Relaxed point defects in K2Li2Zn3S5 (I-4)

Each is one defect in a periodic cell, named by the atoms that it adds and removes. Nearby atoms may have rearranged, and its site needn't be the most stable one. Unless it was free, the lattice is the bulk crystal's, which may come from another functional.

P in place of one S atom (K16Li16PS39Zn24, charge -1), loosely relaxed in r2SCAN:
96
Lattice="-8.8301 -8.8301 0 8.8301 -8.8301 0 0 0 13.454" pbc="T T T"
K -1.706 -14.373 0.009
K -5.52 -7.148 0.005
K -1.729 -5.514 0.019
K 1.717 -3.296 0.017
K 1.676 -12.177 0.053
K -3.284 -10.537 0.053
K 5.504 -10.55 0.053
K 3.323 -7.134 0.053
P 0.902 -14.968 1.9
S -4.398 -13.255 2.036
S -6.134 -9.718 2.023
S 2.641 -9.694 2.035
S 6.14 -7.997 2.022
S -2.675 -7.95 2.024
S -4.386 -4.385 2.029
S -0.935 -11.473 2.084
S 0.899 -6.115 2.057
S -0.88 -2.695 2.068
Zn -0.771 -15.993 3.171
Zn 0.028 -13.319 3.248
Zn 2.65 -14.211 3.279
Zn -0.9 -7.152 3.309
Zn 0.91 -1.65 3.322
Li -5.292 -11.471 3.361
Li 3.488 -11.486 3.389
Zn 0.862 -10.511 3.353
Li -1.806 -9.708 3.411
Li 7.049 -9.709 3.409
Zn -4.421 -8.82 3.403
Zn 4.403 -8.842 3.366
Li -7.034 -7.92 3.367
Li 1.774 -7.933 3.391
Li -3.536 -6.171 3.365
Li 5.357 -6.216 3.377
Zn 2.774 -5.313 3.429
Zn 0.008 -4.406 3.367
Zn -2.755 -3.503 3.43
Zn -2.72 -12.36 3.468
S -1.705 -14.122 4.687
S 1.669 -12.317 4.688
S 5.273 -10.574 4.741
S -0.017 -8.791 4.732
S -5.254 -7.069 4.734
S 3.55 -7.087 4.73
S -1.699 -5.291 4.682
S 1.721 -3.535 4.682
S 0.008 -0.019 4.728
S -3.565 -10.575 4.75
K 1.114 -14.918 6.635
K -1.094 -11.564 6.684
K 2.704 -9.954 6.697
K -6.136 -9.901 6.684
K -2.706 -7.733 6.692
K 6.146 -7.696 6.659
K 1.106 -6.132 6.722
K -1.097 -2.686 6.72
S -1.763 -14.096 8.727
S 1.756 -12.387 8.729
S -1.748 -5.27 8.734
S 1.753 -3.566 8.732
S -0.009 -0.015 8.729
S -3.515 -10.54 8.78
S 5.311 -10.541 8.786
S 0.004 -8.832 8.751
S -5.303 -7.126 8.766
S 3.517 -7.125 8.786
Li -0.907 -15.875 10.043
Zn -5.304 -11.587 10.026
Zn 3.522 -11.589 10.031
Zn -3.523 -6.077 10.025
Zn 5.306 -6.074 10.028
Li 2.627 -14.152 10.094
Zn 0.001 -13.249 10.077
Li -2.625 -12.343 10.112
Li 0.907 -10.624 10.074
Zn -1.657 -9.729 10.15
Zn -4.413 -8.831 10.082
Zn 4.414 -8.833 10.092
Zn -7.174 -7.938 10.119
Li -0.901 -7.044 10.069
Li 2.626 -5.321 10.116
Zn 0.002 -4.417 10.093
Li -2.626 -3.514 10.115
Li 0.902 -1.791 10.061
Zn 7.169 -9.723 10.151
Zn 1.663 -7.943 10.157
S 0.851 -15.008 11.402
S -0.853 -11.499 11.443
S -6.125 -9.727 11.382
S 2.71 -9.731 11.406
S -2.706 -7.937 11.395
S 6.124 -7.934 11.394
S -4.415 -4.423 11.431
S 4.414 -4.416 11.436
S -0.852 -2.664 11.45
S 0.854 -6.169 11.453

P in place of one S atom (K16Li16PS39Zn24, charge +1), loosely relaxed in r2SCAN:
96
Lattice="-8.8301 -8.8301 0 8.8301 -8.8301 0 0 0 13.454" pbc="T T T"
S -4.344 -13.244 1.943
S -0.907 -11.216 1.947
S 6.07 -8.189 1.898
S -6.222 -9.627 2.039
S 2.646 -9.628 2.023
S -2.712 -7.933 2.041
S -0.971 -2.822 2.016
S 4.2 -13.332 2.109
S 0.944 -6.115 2.055
P 0.473 -14.831 2.523
Zn -0.932 -16.557 3.091
Zn -2.718 -12.162 3.141
Li 5.447 -6.251 3.174
Zn 0.132 -12.681 3.253
Li -5.318 -11.453 3.302
Li 3.427 -11.457 3.347
Zn -0.907 -7.102 3.28
Zn 0.858 -1.774 3.251
Zn 0.918 -10.218 3.365
Li 6.923 -9.99 3.384
Zn 4.402 -8.884 3.41
Zn -4.438 -8.831 3.402
Li 1.859 -7.808 3.443
Li -3.604 -6.23 3.417
Zn 2.839 -5.287 3.412
Zn -0.011 -4.448 3.368
Zn -2.874 -3.622 3.43
Li -1.797 -9.594 3.481
Zn 2.598 -14.182 3.63
Li -7.088 -8.001 3.623
S -1.19 -14.358 4.188
S 1.746 -3.566 4.631
S -3.522 -10.652 4.69
S 5.189 -10.666 4.746
S 3.727 -7.017 4.702
S -1.743 -5.306 4.677
S -0.099 -0.247 4.729
S 1.678 -12.173 4.799
S 0.003 -8.672 4.777
S -5.285 -7.143 4.856
K -6.112 -9.989 6.736
K 1.167 -6.091 6.744
K 1.118 -14.946 6.828
K -1.026 -11.438 6.806
K 2.743 -9.879 6.809
K 6.187 -7.828 6.757
K -2.706 -7.674 6.789
K -1.157 -2.777 6.758
S -1.721 -14.099 8.689
S 0.006 -8.825 8.749
S -1.753 -5.266 8.748
S 1.759 -3.558 8.725
S 1.764 -12.393 8.759
S -3.513 -10.522 8.772
S 5.328 -10.538 8.792
S -8.799 -8.812 8.756
S -5.318 -7.104 8.827
S 3.528 -7.131 8.759
Zn -5.296 -11.588 10.019
Zn 3.541 -11.584 10.035
Zn -3.523 -6.061 10.045
Zn 5.322 -6.075 9.981
Li -0.888 -15.861 10.073
Zn 0.004 -13.244 10.1
Li -2.619 -12.342 10.073
Li 0.905 -10.614 10.08
Zn -4.412 -8.827 10.092
Zn 4.424 -8.825 10.086
Zn 1.668 -7.931 10.148
Li -0.897 -7.036 10.075
Li 2.638 -5.32 10.092
Zn 0.008 -4.411 10.086
Li -2.612 -3.508 10.123
Li 0.92 -1.785 10.063
Li 2.628 -14.138 10.165
Zn -1.657 -9.714 10.152
Zn 7.196 -9.712 10.151
Zn -7.164 -7.931 10.203
S -4.396 -13.255 11.402
S -0.867 -11.495 11.441
S -6.108 -9.734 11.412
S 2.716 -9.718 11.394
S -2.701 -7.929 11.405
S 6.13 -7.923 11.377
S 0.869 -6.161 11.438
S -0.834 -2.656 11.442
S 0.849 -14.985 11.502
S -4.401 -4.401 11.467
K -1.767 -14.365 13.382
K 1.698 -12.044 13.395
K 5.505 -10.627 13.375
K -3.374 -10.497 13.362
K -5.409 -7.101 13.435
K 3.286 -7.147 13.411
K -1.651 -5.55 13.429
K 1.688 -3.309 13.407

P in place of one S atom (K16Li16PS39Zn24, charge +3), loosely relaxed in r2SCAN:
96
Lattice="-8.8301 -8.8301 0 8.8301 -8.8301 0 0 0 13.454" pbc="T T T"
S -0.913 -11.239 1.943
S 6.087 -8.174 1.897
S -4.326 -13.246 1.97
S -6.241 -9.645 2.034
S 2.661 -9.61 1.995
S -2.701 -7.95 2.022
S -0.981 -2.85 2.013
S 4.209 -13.319 2.095
S 0.955 -6.124 2.052
P 0.43 -14.857 2.723
Zn -0.931 -16.66 3.109
Zn -2.787 -12.043 3.11
Li 5.458 -6.255 3.202
Zn 0.837 -1.824 3.248
Zn 0.108 -12.643 3.302
Li -5.357 -11.455 3.327
Li 3.44 -11.415 3.306
Zn 0.917 -10.183 3.302
Zn -0.886 -7.119 3.27
Li 6.906 -10.031 3.372
Zn 4.402 -8.878 3.413
Zn -4.443 -8.828 3.352
Li 1.873 -7.803 3.449
Li -3.587 -6.242 3.364
Zn 2.835 -5.294 3.422
Zn -0.019 -4.476 3.367
Zn -2.867 -3.628 3.441
Li -1.794 -9.579 3.5
Li -7.108 -8.118 3.638
Zn 2.723 -14.042 3.719
S -1.122 -14.413 4.245
S 1.728 -3.589 4.642
S 5.176 -10.67 4.741
S -3.557 -10.596 4.701
S 3.742 -7.022 4.704
S -1.763 -5.332 4.669
S 1.708 -12.174 4.797
S 0.019 -8.697 4.766
S -5.349 -7.108 4.8
S -0.11 -0.31 4.75
K -6.135 -10.021 6.747
K 1.173 -6.094 6.737
K -1.035 -11.42 6.816
K 2.74 -9.854 6.803
K 6.182 -7.858 6.764
K -2.698 -7.682 6.788
K -1.168 -2.802 6.751
K 1.11 -14.965 6.873
S -1.715 -14.101 8.687
S -0.005 -8.82 8.742
S 1.759 -3.557 8.73
S 1.762 -12.38 8.757
S -3.519 -10.519 8.771
S 5.333 -10.533 8.789
S -8.793 -8.81 8.756
S -5.315 -7.096 8.822
S 3.537 -7.123 8.751
S -1.751 -5.266 8.753
Zn -5.294 -11.584 10.017
Zn 3.545 -11.577 10.027
Zn -3.522 -6.059 10.045
Zn 5.326 -6.073 9.972
Li -0.884 -15.862 10.086
Zn 0.006 -13.237 10.094
Li -2.619 -12.338 10.072
Li 0.901 -10.602 10.091
Zn -1.662 -9.711 10.149
Zn 7.202 -9.712 10.143
Zn -4.412 -8.82 10.09
Zn 4.431 -8.817 10.083
Zn 1.67 -7.928 10.114
Li -0.897 -7.034 10.093
Li 2.647 -5.318 10.096
Zn 0.014 -4.413 10.08
Li -2.613 -3.499 10.133
Li 0.925 -1.78 10.076
Li 2.632 -14.126 10.172
Zn -7.164 -7.929 10.201
S -4.392 -13.255 11.397
S -0.866 -11.495 11.436
S -6.105 -9.728 11.409
S 2.718 -9.707 11.373
S -2.703 -7.926 11.401
S 6.137 -7.922 11.37
S 0.878 -6.164 11.424
S -0.826 -2.657 11.434
S 0.85 -14.978 11.502
S 4.431 -13.226 11.459
K -1.821 -14.306 13.333
K -3.394 -10.486 13.335
K 1.722 -12.012 13.366
K 5.519 -10.624 13.368
K -5.401 -7.099 13.428
K 3.277 -7.146 13.402
K -1.636 -5.561 13.428
K 1.685 -3.32 13.407

P in place of one S atom (K16Li16PS39Zn24, atomic moments summing to 0.5 μB), relaxed in r2SCAN:
96
Lattice="-8.8301 -8.8301 0 8.8301 -8.8301 0 0 0 13.454" pbc="T T T"
K -3.274 -10.557 0.022
K 5.528 -10.533 0.014
K 3.289 -7.135 0.024
K 1.707 -3.279 0.002
P 0.9 -14.977 1.946
S -4.425 -13.223 2.029
S 4.445 -13.209 2.004
S 2.645 -9.697 2.026
S -6.184 -9.623 2.021
S -2.646 -7.982 1.995
S 6.117 -7.96 1.996
S -0.847 -11.661 2.102
S 0.894 -6.111 2.056
S -0.893 -2.684 2.058
Zn -0.887 -15.953 3.211
Zn 2.705 -14.131 3.319
Li -5.322 -11.427 3.34
Zn -0.889 -7.169 3.303
Li -3.502 -6.172 3.312
Zn 0.872 -1.633 3.303
Li 3.52 -11.461 3.365
Zn 0.9 -10.532 3.351
Li -1.774 -9.754 3.369
Li 7.02 -9.698 3.371
Zn -4.398 -8.8 3.365
Zn 4.394 -8.825 3.367
Li 1.772 -7.932 3.384
Li 5.3 -6.201 3.355
Zn 2.745 -5.29 3.426
Zn -0.002 -4.401 3.362
Zn -2.752 -3.5 3.429
Zn 0.039 -13.354 3.498
Zn -2.755 -12.378 3.465
Li -7.007 -7.963 3.52
S -0.035 -17.612 4.689
S -1.76 -14.141 4.731
S 1.731 -12.331 4.728
S -3.559 -10.561 4.711
S 5.275 -10.563 4.731
S -0.014 -8.836 4.709
S 3.534 -7.067 4.723
S -5.247 -7.021 4.699
S -1.703 -5.305 4.668
S 1.698 -3.485 4.67
K 1.118 -14.941 6.741
K -1.107 -11.529 6.735
K -6.109 -9.954 6.733
K 2.71 -9.93 6.727
K -2.695 -7.716 6.709
K 6.119 -7.723 6.705
K 1.111 -6.118 6.732
K -1.118 -2.711 6.735
S -1.757 -14.099 8.731
S 1.752 -12.389 8.734
S -0.001 -8.833 8.744
S -1.749 -5.273 8.734
S 1.756 -3.571 8.735
S 0.001 -0.014 8.732
S -3.516 -10.543 8.783
S 5.311 -10.543 8.782
S -5.308 -7.131 8.774
S 3.515 -7.126 8.781
Li -0.904 -15.879 10.049
Zn -5.303 -11.594 10.03
Zn 3.524 -11.591 10.028
Zn -3.523 -6.079 10.024
Zn 5.304 -6.078 10.024
Li 2.625 -14.153 10.1
Zn 0 -13.249 10.085
Li -2.626 -12.347 10.112
Li 0.904 -10.621 10.07
Zn 7.172 -9.728 10.149
Zn -4.413 -8.835 10.087
Zn 4.414 -8.833 10.087
Zn -7.173 -7.948 10.144
Li -0.903 -7.046 10.069
Li 2.627 -5.325 10.118
Zn 0.002 -4.419 10.092
Li -2.626 -3.516 10.113
Li 0.905 -1.796 10.065
Zn -1.657 -9.727 10.151
Zn 1.658 -7.942 10.152
S 0.851 -15.004 11.427
S -0.853 -11.497 11.448
S -6.12 -9.734 11.393
S 2.71 -9.728 11.398
S -2.706 -7.938 11.397
S 6.126 -7.941 11.387
S 0.853 -6.172 11.45
S -4.416 -4.423 11.432
S 4.416 -4.421 11.438
S -0.852 -2.667 11.446
K -1.776 -14.368 13.393
K 1.739 -12.114 13.425
K -5.455 -7.125 13.398
K -1.7 -5.517 13.445

P in place of one S atom (K16Li16PS39Zn24, charge +2, atomic moments summing to 0.5 μB), loosely relaxed in r2SCAN:
96
Lattice="-8.8301 -8.8301 0 8.8301 -8.8301 0 0 0 13.454" pbc="T T T"
S 6.072 -8.179 1.878
S -4.333 -13.248 1.972
S -0.898 -11.292 1.965
S -6.257 -9.659 2.025
S 2.65 -9.609 1.993
S -2.702 -7.953 2.006
S 0.951 -6.123 2.048
S -0.989 -2.856 2.003
S 4.205 -13.313 2.079
P 0.432 -14.883 2.752
Zn -0.924 -16.702 3.052
Zn -2.825 -11.998 3.077
Li 5.453 -6.262 3.203
Zn 0.824 -1.844 3.241
Li -5.377 -11.454 3.34
Li 3.444 -11.406 3.292
Zn 0.929 -10.191 3.323
Zn -4.453 -8.822 3.324
Zn -0.894 -7.113 3.261
Li -3.586 -6.241 3.349
Zn 0.072 -12.647 3.412
Li 6.888 -10.045 3.374
Zn 4.4 -8.878 3.412
Li 1.867 -7.803 3.446
Zn 2.823 -5.303 3.427
Zn -0.025 -4.478 3.367
Zn -2.874 -3.632 3.433
Li -1.79 -9.576 3.489
Zn 2.75 -14.005 3.736
Li -7.096 -8.161 3.66
S -1.102 -14.458 4.261
S 1.722 -3.595 4.65
S 5.167 -10.677 4.742
S -3.563 -10.576 4.692
S 3.735 -7.027 4.711
S -1.769 -5.335 4.664
S -0.122 -0.319 4.732
S 1.721 -12.15 4.824
S 0.01 -8.691 4.763
S -5.362 -7.097 4.785
K -6.137 -10.008 6.785
K 2.749 -9.848 6.841
K 6.173 -7.864 6.803
K -2.708 -7.673 6.814
K 1.153 -6.097 6.777
K -1.173 -2.804 6.774
K 1.122 -14.958 6.919
K -1.019 -11.407 6.868
S -1.712 -14.093 8.686
S 0.012 -8.816 8.744
S -1.748 -5.264 8.746
S 1.765 -3.554 8.726
S 1.77 -12.386 8.763
S -3.508 -10.514 8.767
S 5.338 -10.534 8.788
S -8.792 -8.805 8.754
S -5.313 -7.095 8.825
S 3.533 -7.123 8.755
Zn -5.292 -11.578 10.013
Zn 3.553 -11.578 10.03
Zn -3.517 -6.053 10.044
Zn 5.324 -6.07 9.972
Li -0.882 -15.856 10.071
Zn 0.011 -13.237 10.103
Li -2.614 -12.334 10.061
Li 0.911 -10.604 10.076
Zn -4.408 -8.819 10.088
Zn 4.432 -8.818 10.082
Zn 1.673 -7.924 10.145
Li -0.888 -7.028 10.07
Li 2.643 -5.314 10.084
Zn 0.014 -4.404 10.084
Li -2.602 -3.504 10.118
Li 0.925 -1.782 10.059
Li 2.636 -14.13 10.169
Zn -1.65 -9.699 10.151
Zn 7.203 -9.708 10.15
Zn -7.161 -7.928 10.207
S -4.392 -13.247 11.396
S -0.864 -11.487 11.44
S -6.104 -9.727 11.41
S 2.723 -9.711 11.385
S -2.693 -7.921 11.4
S 6.138 -7.913 11.372
S 0.877 -6.155 11.432
S -0.826 -2.649 11.438
S 0.852 -14.977 11.514
S -4.393 -4.393 11.466
K -1.837 -14.306 13.291
K 1.74 -12.022 13.34
K 5.527 -10.611 13.331
K -3.385 -10.486 13.299
K -5.377 -7.105 13.385
K 3.269 -7.148 13.378
K -1.631 -5.545 13.392
K 1.688 -3.327 13.371
